Relaxed structures from a DFT study of these cases:
- the reaction O-H* + SiMe3(NMe2) → O-SiMe3* + HNMe2 (SiMe3(NMe2) = (dimethylamino)trimethylsilane) on TiN(111), with a full layer of O in the places of the next N, and H on one O in three
- (dimethylamino)trimethylsilane adsorbed on TiN(111), with a full layer of O in the places of the next N, and H on one O in three

They can include metastable forms and reference structures, such as a clean host or a free molecule. Learned potentials proposed many of the starting structures, and made any amorphous part.

A slab (C3H12N36O24SiTi48), relaxed in r2SCAN+rVV10 with the first 48 atoms held:
124
Lattice="10.3475 0 0 -5.1737 8.9612 0 0 0 30" pbc="T T F"
O 1.725 0 6
O 6.898 0 6
O -0.862 1.494 6
O 4.312 1.494 6
O 1.725 2.987 6
O 6.898 2.987 6
O -0.862 4.481 6
O 4.312 4.481 6
O -3.449 5.974 6
O 1.725 5.974 6
O -0.862 7.468 6
O 4.312 7.468 6
Ti 3.449 0 6.95
Ti 8.623 0 6.95
Ti 0.862 1.494 6.95
Ti 6.036 1.494 6.95
Ti -1.725 2.987 6.95
Ti 3.449 2.987 6.95
Ti 0.862 4.481 6.95
Ti 6.036 4.481 6.95
Ti -1.725 5.974 6.95
Ti 3.449 5.974 6.95
Ti -4.312 7.468 6.95
Ti 0.862 7.468 6.95
N 0 0 8.169
N 5.174 0 8.169
N 2.587 1.494 8.169
N 7.761 1.494 8.169
N 0 2.987 8.169
N 5.174 2.987 8.169
N -2.587 4.481 8.169
N 2.587 4.481 8.169
N 0 5.974 8.169
N 5.174 5.974 8.169
N -2.587 7.468 8.169
N 2.587 7.468 8.169
Ti 1.725 0 9.389
Ti 6.898 0 9.389
Ti -0.862 1.494 9.389
Ti 4.312 1.494 9.389
Ti 1.725 2.987 9.389
Ti 6.898 2.987 9.389
Ti -0.862 4.481 9.389
Ti 4.312 4.481 9.389
Ti -3.449 5.974 9.389
Ti 1.725 5.974 9.389
Ti -0.862 7.468 9.389
Ti 4.312 7.468 9.389
N 8.62 0.001 10.613
N 0.862 1.499 10.611
N 6.04 1.491 10.614
N -1.721 2.986 10.615
N 3.459 2.984 10.611
N 0.861 4.479 10.613
N 6.032 4.478 10.614
N -1.733 5.975 10.613
N 3.448 5.979 10.61
N 0.862 7.465 10.61
N 6.033 7.471 10.612
N -1.725 8.955 10.613
Ti -0.005 0.012 11.841
Ti 5.174 -0.001 11.837
Ti 2.587 1.492 11.834
Ti 7.762 1.504 11.833
Ti 5.193 2.97 11.85
Ti 2.593 4.47 11.814
Ti -0.016 5.976 11.819
Ti 5.174 5.973 11.832
Ti -2.601 7.466 11.839
Ti 0 2.987 11.859
Ti 7.754 4.469 11.851
Ti 2.581 7.474 11.854
N 4.316 1.506 13.058
N 9.478 1.491 13.083
N 1.707 2.983 13.058
N 6.886 2.986 13.075
N -0.86 4.468 13.061
N 4.308 4.486 13.066
N -3.439 5.987 13.068
N 1.729 5.982 13.053
N -0.857 7.465 13.073
N 4.304 7.456 13.054
N -3.437 8.947 13.066
N 1.726 8.957 13.065
Ti 3.496 0.065 14.245
Ti 0.906 1.417 14.245
Ti 6.034 1.434 14.215
Ti 3.362 2.998 14.23
Ti 8.571 3.007 14.222
Ti 0.907 4.549 14.225
Ti 6.076 4.551 14.241
Ti -1.685 5.899 14.25
Ti 5.962 7.47 14.247
Ti 3.457 5.975 14.326
Ti 0.849 7.466 14.32
Ti 3.484 8.922 14.252
O 2.574 7.456 15.235
O 0.004 0.005 15.273
O 2.594 1.495 15.261
O 0.023 2.998 15.347
O 5.153 2.998 15.347
O 2.591 4.482 15.256
O 7.757 4.477 15.278
O 0 5.973 15.263
O 5.168 5.968 15.268
O 0.001 8.95 15.278
O -2.586 7.465 15.38
O 7.754 1.476 15.526
H 0.036 3.042 16.309
H 5.109 2.989 16.309
H -2.583 7.467 16.343
Si 7.754 1.387 17.226
H 3.954 8.288 17.424
H 5.256 1.315 17.456
H -1.461 3.609 17.527
H 2.245 7.923 17.653
C 6.083 1.84 17.939
H -0.345 2.249 17.92
C 3.023 8.66 17.852
C -1.379 2.608 17.96
H 5.904 2.921 17.957
H 3.152 8.744 18.937
H 6.092 1.525 18.986
H 8.73 2.702 19.024
